Relaxed structures: Fm-3m NiSi2(110) on Fd-3m C(100)

3 cells of NiSi2(110) on 10 of C(100), with [001] along [01-3]; the film is strained by +4.7% and −1.3% in the plane and −1.1% along its normal. The learned potential PET-MAD placed the film on the substrate, for up to three pairs of terminations. DFT then relaxed up to 6 Å on each side of the interface, with the rest of the substrate held and the rest of the film rigid, and the same atoms of each slab alone.

The interface (160 C, 20 H, 21 Ni and 42 Si atoms), relaxed in r2SCAN+rVV10:
243
Lattice="2.5165 5.0329 0 -10.0658 5.0329 0 0 0 40.32" pbc="T T F"
H -0.246 1.26 6.592
H -5.279 3.776 6.592
H -2.762 3.776 6.592
H -0.246 3.776 6.592
H -7.795 6.293 6.592
H -5.279 6.293 6.592
H -2.762 6.293 6.592
H -0.246 6.293 6.592
H -7.795 8.809 6.592
H -5.279 8.809 6.592
H -1.362 1.256 7.357
H -6.395 3.772 7.357
H -3.878 3.772 7.357
H -1.362 3.772 7.357
H 1.155 3.772 7.357
H -8.911 6.288 7.357
H -6.395 6.288 7.357
H -3.878 6.288 7.357
H -1.362 6.288 7.357
H -6.395 8.805 7.357
C -2.368 1.259 7.609
C 0.149 1.259 7.609
C -7.401 3.776 7.609
C -4.884 3.776 7.609
C -2.368 3.775 7.609
C 0.148 3.775 7.609
C -7.401 6.292 7.609
C -4.884 6.292 7.609
C -2.368 6.292 7.609
C -7.401 8.808 7.609
C -2.522 2.517 8.444
C -0.005 2.517 8.444
C -7.555 5.034 8.444
C -5.038 5.034 8.444
C -2.522 5.034 8.444
C -0.005 5.034 8.444
C 2.511 5.034 8.444
C -7.555 7.55 8.444
C -5.038 7.55 8.444
C -2.522 7.55 8.444
C -3.776 2.517 9.343
C -1.26 2.517 9.343
C 1.257 2.517 9.343
C -8.809 5.033 9.343
C -6.293 5.033 9.343
C -3.776 5.033 9.343
C -1.26 5.033 9.343
C 1.257 5.033 9.343
C -6.293 7.55 9.343
C -3.776 7.55 9.343
C -1.258 1.258 10.226
C -6.291 3.775 10.226
C -3.774 3.775 10.226
C -1.258 3.775 10.226
C 1.259 3.774 10.226
C -8.807 6.291 10.226
C -6.291 6.291 10.226
C -3.774 6.291 10.226
C -1.258 6.291 10.226
C -6.291 8.807 10.226
C -2.517 1.258 11.114
C 0 1.258 11.114
C -7.549 3.774 11.114
C -5.033 3.774 11.114
C -2.517 3.774 11.114
C 0 3.774 11.114
C -7.55 6.291 11.114
C -5.033 6.291 11.114
C -2.517 6.291 11.114
C -7.55 8.807 11.114
C 0 0 12
C -5.033 2.517 12
C -2.517 2.517 12
C 0 2.517 12
C -7.549 5.033 12
C -5.033 5.033 12
C -2.517 5.033 12
C 0 5.033 12
C -7.549 7.549 12
C -5.033 7.549 12
C -3.775 2.517 12.889
C -1.258 2.517 12.889
C 1.258 2.517 12.889
C -8.808 5.033 12.889
C -6.291 5.033 12.889
C -3.775 5.033 12.889
C -1.258 5.033 12.889
C 1.258 5.033 12.889
C -6.291 7.549 12.889
C -3.775 7.549 12.889
C -1.258 1.258 13.779
C -6.291 3.775 13.779
C -3.775 3.775 13.779
C -1.258 3.775 13.779
C 1.258 3.775 13.779
C -8.808 6.291 13.779
C -6.291 6.291 13.779
C -3.775 6.291 13.779
C -1.258 6.291 13.779
C -6.291 8.808 13.779
C -2.516 1.258 14.669
C 0 1.258 14.669
C -7.549 3.775 14.669
C -5.033 3.775 14.669
C -2.517 3.775 14.669
C 0 3.775 14.669
C -7.549 6.291 14.669
C -5.033 6.291 14.669
C -2.517 6.291 14.669
C -7.549 8.808 14.669
C 0 0 15.559
C -5.033 2.517 15.559
C -2.517 2.517 15.559
C 0 2.517 15.559
C -7.549 5.033 15.559
C -5.033 5.033 15.559
C -2.517 5.033 15.559
C 0 5.033 15.559
C -7.549 7.549 15.559
C -5.033 7.549 15.559
C -3.775 2.517 16.448
C -1.258 2.517 16.448
C 1.258 2.517 16.448
C -8.808 5.033 16.448
C -6.291 5.033 16.448
C -3.775 5.033 16.448
C -1.258 5.033 16.448
C 1.258 5.033 16.448
C -6.291 7.549 16.448
C -3.775 7.549 16.448
C -6.29 3.774 17.319
C -3.779 3.766 17.323
C -1.262 3.772 17.347
C -6.291 6.289 17.329
C -3.773 6.288 17.318
C -1.261 6.292 17.328
C -6.29 8.821 17.344
C -1.253 1.251 17.352
C 1.267 3.775 17.367
C -8.806 6.304 17.356
C -5.035 3.748 18.206
C -7.54 3.789 18.195
C -2.534 3.777 18.213
C -7.545 6.32 18.24
C -5.026 6.263 18.184
C -2.521 6.309 18.213
C -0.01 6.276 18.219
C 0.01 1.267 18.284
C 0.001 3.773 18.268
C -7.534 8.822 18.284
C -5.016 7.532 19
C -5.047 2.524 19.141
C -2.54 2.49 19.066
C -5.02 4.95 19.077
C -0.026 5.033 19.142
C -7.521 5.084 19.099
C -2.546 5.084 19.075
C 0.006 2.525 19.196
C -10.047 5.046 19.199
C -7.509 7.565 19.186
C -3.75 2.516 20.026
C -1.353 2.532 20.024
C -6.252 5.002 19.967
C -3.781 5.015 19.984
C -1.344 5.066 20.013
C -6.165 7.522 19.97
C -3.846 7.528 19.955
C -8.731 5.034 20.092
C 1.227 5.066 20.087
C -8.738 7.576 20.157
C -6.671 3.742 20.782
C -3.366 3.784 20.843
C -1.689 3.806 20.828
C -5.829 6.257 20.799
C -4.148 6.263 20.792
C -5.796 8.745 20.797
C -1.412 1.321 20.896
C -1.331 6.31 20.897
C 1.21 3.847 20.987
C -8.652 6.276 21.046
Si -0.282 3.962 22.128
Si -7.026 5.933 22.227
Si -0.08 1.398 22.252
Si -2.905 6.447 22.253
Ni -0.162 6.267 22.486
Si -3.999 3.647 22.613
Ni -6.284 3.608 22.716
Si -6.091 8.415 22.672
Ni 2.002 4.341 22.82
Ni -0.078 3.007 24.222
Ni -3.27 5.116 24.242
Si -2.38 2.777 24.274
Si -0.989 5.256 24.335
Si -4.437 7.162 24.332
Si -9.121 5.893 24.386
Ni -6.795 6.617 24.406
Si -5.56 4.682 24.485
Si -7.901 8.533 24.754
Si -0.647 1.955 26.238
Si -3.94 3.725 26.166
Si 0.521 4.473 26.241
Si -2.711 6.205 26.224
Ni -2.941 1.584 26.263
Ni -6.281 3.254 26.293
Si -7.356 5.318 26.272
Si -6.059 7.85 26.273
Ni -9.674 4.902 26.376
Si -2.318 2.82 28.127
Ni -0.011 3.239 28.127
Si -5.673 4.498 28.127
Ni -3.367 4.917 28.127
Si -1.06 5.336 28.127
Si -9.029 6.175 28.127
Ni -6.722 6.595 28.127
Si -4.415 7.014 28.127
Si -7.77 8.692 28.127
Ni -2.946 1.563 29.989
Si -0.647 1.962 29.984
Ni -6.301 3.241 29.989
Si -4.003 3.64 29.984
Si 0.629 4.518 29.981
Ni -9.656 4.918 29.989
Si -7.358 5.318 29.984
Si -2.726 6.195 29.981
Si -6.082 7.873 29.981
Ni -0.009 3.241 31.746
Ni -3.364 4.919 31.746
Ni -6.719 6.597 31.746
Si -2.309 2.832 31.907
Si -5.665 4.51 31.907
Si -1.062 5.328 31.908
Si -9.02 6.188 31.907
Si -4.417 7.006 31.908
Si -7.773 8.684 31.908
Ni -2.943 1.565 33.656
Ni -6.298 3.242 33.656
Ni -9.654 4.92 33.656
Si -0.586 2.081 33.773
Si -3.941 3.759 33.773
Si 0.574 4.399 33.774
Si -7.296 5.436 33.773
Si -2.781 6.076 33.774
Si -6.137 7.754 33.774

The slab of Fd-3m C(100) alone (160 C and 20 H atoms), relaxed in r2SCAN+rVV10:
180
Lattice="2.5165 5.0329 0 -10.0658 5.0329 0 0 0 28" pbc="T T F"
H -0.246 1.26 6.856
H -5.279 3.776 6.856
H -2.762 3.776 6.856
H -0.246 3.776 6.856
H -7.795 6.293 6.856
H -5.279 6.293 6.856
H -2.762 6.293 6.856
H -0.246 6.293 6.856
H -7.795 8.809 6.856
H -5.279 8.809 6.856
H -1.362 1.256 7.621
H -6.395 3.772 7.621
H -3.878 3.772 7.621
H -1.362 3.772 7.621
H 1.155 3.772 7.621
H -8.911 6.288 7.621
H -6.395 6.288 7.621
H -3.878 6.288 7.621
H -1.362 6.288 7.621
H -6.395 8.805 7.621
C -2.368 1.259 7.873
C 0.149 1.259 7.873
C -7.401 3.776 7.873
C -4.884 3.776 7.873
C -2.368 3.775 7.873
C 0.148 3.775 7.873
C -7.401 6.292 7.873
C -4.884 6.292 7.873
C -2.368 6.292 7.873
C -7.401 8.808 7.873
C -2.522 2.517 8.708
C -0.005 2.517 8.708
C -7.555 5.034 8.708
C -5.038 5.034 8.708
C -2.522 5.034 8.708
C -0.005 5.034 8.708
C 2.511 5.034 8.708
C -7.555 7.55 8.708
C -5.038 7.55 8.708
C -2.522 7.55 8.708
C -3.776 2.517 9.607
C -1.26 2.517 9.607
C 1.257 2.517 9.607
C -8.809 5.033 9.607
C -6.293 5.033 9.607
C -3.776 5.033 9.607
C -1.26 5.033 9.607
C 1.257 5.033 9.607
C -6.293 7.55 9.607
C -3.776 7.55 9.607
C -1.258 1.258 10.49
C -6.291 3.775 10.49
C -3.774 3.775 10.49
C -1.258 3.775 10.49
C 1.259 3.774 10.49
C -8.807 6.291 10.49
C -6.291 6.291 10.49
C -3.774 6.291 10.49
C -1.258 6.291 10.49
C -6.291 8.807 10.49
C -2.517 1.258 11.378
C 0 1.258 11.378
C -7.549 3.774 11.378
C -5.033 3.774 11.378
C -2.517 3.774 11.378
C 0 3.774 11.378
C -7.55 6.291 11.378
C -5.033 6.291 11.378
C -2.517 6.291 11.378
C -7.55 8.807 11.378
C 0 0 12.264
C -5.033 2.517 12.264
C -2.517 2.517 12.264
C 0 2.517 12.264
C -7.549 5.033 12.264
C -5.033 5.033 12.264
C -2.517 5.033 12.264
C 0 5.033 12.264
C -7.549 7.549 12.264
C -5.033 7.549 12.264
C -3.775 2.517 13.154
C -1.258 2.517 13.154
C 1.258 2.517 13.154
C -8.808 5.033 13.154
C -6.291 5.033 13.154
C -3.775 5.033 13.154
C -1.258 5.033 13.154
C 1.258 5.033 13.154
C -6.291 7.549 13.154
C -3.775 7.549 13.154
C -1.258 1.258 14.044
C -6.291 3.775 14.044
C -3.775 3.775 14.044
C -1.258 3.775 14.044
C 1.258 3.775 14.044
C -8.808 6.291 14.044
C -6.291 6.291 14.044
C -3.775 6.291 14.044
C -1.258 6.291 14.044
C -6.291 8.808 14.044
C -2.516 1.258 14.933
C 0 1.258 14.933
C -7.549 3.775 14.933
C -5.033 3.775 14.933
C -2.517 3.775 14.933
C 0 3.775 14.933
C -7.549 6.291 14.933
C -5.033 6.291 14.933
C -2.517 6.291 14.933
C -7.549 8.808 14.933
C 0 0 15.823
C -5.033 2.517 15.823
C -2.517 2.517 15.823
C 0 2.517 15.823
C -7.549 5.033 15.823
C -5.033 5.033 15.823
C -2.517 5.033 15.823
C 0 5.033 15.823
C -7.549 7.549 15.823
C -5.033 7.549 15.823
C -3.775 2.517 16.713
C -1.258 2.517 16.713
C 1.258 2.517 16.713
C -8.808 5.033 16.713
C -6.291 5.033 16.713
C -3.775 5.033 16.713
C -1.258 5.033 16.713
C 1.258 5.033 16.713
C -6.291 7.549 16.713
C -3.775 7.549 16.713
C -1.259 1.27 17.614
C -6.297 3.786 17.613
C -3.772 3.773 17.592
C -1.258 3.775 17.609
C 1.254 3.779 17.59
C -8.804 6.287 17.587
C -6.29 6.29 17.607
C -3.776 6.293 17.593
C -1.251 6.28 17.613
C -6.288 8.796 17.611
C 0.012 1.287 18.458
C -2.518 3.732 18.502
C -5.029 3.802 18.461
C 0.004 3.817 18.498
C -7.554 6.249 18.495
C -5.032 6.336 18.502
C -2.519 6.266 18.462
C -7.558 8.781 18.457
C -7.554 3.778 18.558
C 0.005 6.288 18.559
C 0.002 0.001 19.264
C -5.032 2.518 19.268
C 0.023 2.607 19.35
C -7.573 7.459 19.35
C -2.538 4.942 19.357
C -5.011 5.126 19.358
C -2.537 2.5 19.473
C -7.563 5.018 19.478
C 0.014 5.048 19.478
C -5.009 7.567 19.473
C -3.872 2.51 20.306
C 1.258 2.516 20.296
C -1.187 2.567 20.343
C -8.903 5.025 20.304
C -3.775 5.033 20.303
C 1.356 5.042 20.303
C -6.361 7.5 20.341
C -3.676 7.556 20.308
C -1.297 4.982 20.364
C -6.252 5.083 20.365
C -0.673 1.28 20.978
C -5.713 3.796 20.981
C -4.332 3.788 20.983
C 1.811 3.763 20.983
C -9.359 6.302 20.986
C -3.214 6.277 20.983
C -1.834 6.27 20.981
C -6.875 8.786 20.977
C -1.39 3.76 21.177
C -6.156 6.307 21.175

The strained slab of Fm-3m NiSi2(110) alone (21 Ni and 42 Si atoms), relaxed in r2SCAN+rVV10:
63
Lattice="2.5165 5.0329 0 -10.0658 5.0329 0 0 0 25.6" pbc="T T F"
Si -0.576 2.033 7.148
Si -3.932 3.71 7.148
Si 0.576 4.337 7.149
Si -7.287 5.388 7.148
Si -2.779 6.014 7.149
Si -6.134 7.692 7.149
Ni -2.936 1.508 7.256
Ni -6.291 3.185 7.256
Ni -9.647 4.863 7.256
Si -2.305 2.769 9.017
Si -5.66 4.447 9.017
Si -1.051 5.278 9.017
Si -9.016 6.125 9.017
Si -4.406 6.956 9.017
Si -7.761 8.634 9.017
Ni 0 3.185 9.16
Ni -3.356 4.862 9.16
Ni -6.711 6.54 9.16
Ni -2.937 1.508 10.927
Si -0.634 1.919 10.949
Ni -6.292 3.185 10.927
Si -3.989 3.596 10.949
Si 0.633 4.452 10.949
Ni -9.647 4.863 10.927
Si -7.345 5.274 10.949
Si -2.723 6.129 10.949
Si -6.078 7.807 10.949
Si -2.308 2.765 12.803
Ni -0.001 3.185 12.803
Si -5.663 4.443 12.803
Ni -3.357 4.863 12.803
Si -1.05 5.282 12.803
Si -9.019 6.121 12.803
Ni -6.712 6.54 12.803
Si -4.405 6.96 12.803
Si -7.761 8.637 12.803
Ni -2.936 1.509 14.666
Si -0.637 1.908 14.66
Ni -6.291 3.186 14.666
Si -3.993 3.586 14.66
Si 0.639 4.463 14.657
Ni -9.646 4.864 14.666
Si -7.348 5.263 14.66
Si -2.716 6.141 14.657
Si -6.072 7.819 14.657
Ni 0.001 3.187 16.423
Ni -3.354 4.865 16.423
Ni -6.71 6.542 16.423
Si -2.299 2.778 16.583
Si -5.655 4.456 16.583
Si -1.052 5.274 16.584
Si -9.01 6.133 16.583
Si -4.407 6.952 16.584
Si -7.763 8.629 16.584
Ni -2.933 1.51 18.332
Ni -6.289 3.188 18.332
Ni -9.644 4.866 18.332
Si -0.576 2.027 18.449
Si -3.931 3.704 18.449
Si 0.584 4.344 18.45
Si -7.286 5.382 18.449
Si -2.772 6.022 18.45
Si -6.127 7.7 18.45
